Relaxed crystal structures

Pb4Bi3 (P63/m), relaxed in r2SCAN+rVV10:
{"group": "P6_3/m", "cell": {"a": 9.242, "c": 5.808}, "sites": [["Pb", "2c", "1/3", "2/3", 0.25], ["Pb", "6h", 0.7535, 0.8085, 0.25], ["Bi", "6h", 0.899, 0.5326, 0.25]]}

Pb4Bi3 (R-3), relaxed in r2SCAN+rVV10:
{"group": "R-3", "cell": {"a": 14.606, "c": 7.206}, "sites": [["Pb", "3a", 0, 0, 0], ["Pb", "3b", 0, 0, 0.5], ["Pb", "18f", 0.0563, 0.2588, 0.1589], ["Bi", "18f", 0.043, 0.2134, 0.722]]}

Pb4Bi3 (I-43d), relaxed in r2SCAN+rVV10:
{"group": "I-43d", "cell": {"a": 9.658}, "sites": [["Pb", "16c", 0.0794, 0.0794, 0.0794], ["Bi", "12a", 0.375, 0, 0.25]]}

Ni4Bi3 (Cmcm), relaxed in r2SCAN+rVV10:
{"group": "Cmcm", "cell": {"a": 12.534, "b": 7.223, "c": 5.343}, "sites": [["Ni", "4a", 0, 0, 0], ["Ni", "8e", 0.3452, 0, 0], ["Ni", "4c", 0, 0.6821, 0.25], ["Bi", "4c", 0, 0.3159, 0.25], ["Bi", "8g", 0.1805, 0.8479, 0.25]]}

Sn4Bi3 (I-43d), relaxed in r2SCAN+rVV10:
{"group": "I-43d", "cell": {"a": 9.433}, "sites": [["Sn", "16c", 0.0806, 0.0806, 0.0806], ["Bi", "12a", 0.375, 0, 0.25]]}

In4Bi3 (I-43d), relaxed in r2SCAN:
{"group": "I-43d", "cell": {"a": 9.405}, "sites": [["In", "16c", 0.0808, 0.0808, 0.0808], ["Bi", "12a", 0.375, 0, 0.25]]}

In4Bi3 (I-43d), relaxed in r2SCAN+rVV10:
{"group": "I-43d", "cell": {"a": 9.34}, "sites": [["In", "16c", 0.0806, 0.0806, 0.0806], ["Bi", "12a", 0.375, 0, 0.25]]}

In4Bi3 (Cmcm), relaxed in r2SCAN+rVV10:
{"group": "Cmcm", "cell": {"a": 4.508, "b": 31.951, "c": 5.69}, "sites": [["In", "4c", 0, 0.5201, 0.25], ["In", "4c", 0, 0.9531, 0.25], ["In", "4c", 0, 0.6653, 0.25], ["In", "4c", 0, 0.8095, 0.25], ["Bi", "4c", 0, 0.0854, 0.25], ["Bi", "4c", 0, 0.3757, 0.25], ["Bi", "4c", 0, 0.2306, 0.25]]}

In4Bi3 (P21/m), relaxed in r2SCAN+rVV10:
{"group": "P2_1/m", "cell": {"a": 4.508, "b": 5.716, "c": 15.77, "beta": 94.76}, "sites": [["In", "2e", 0.6226, 0.25, 0.0274], ["In", "2e", 0.0781, 0.25, 0.8944], ["In", "2e", 0.7678, 0.25, 0.3156], ["In", "2e", 0.923, 0.25, 0.6048], ["Bi", "2e", 0.1694, 0.25, 0.1646], ["Bi", "2e", 0.4699, 0.25, 0.7431], ["Bi", "2e", 0.3129, 0.25, 0.452]]}
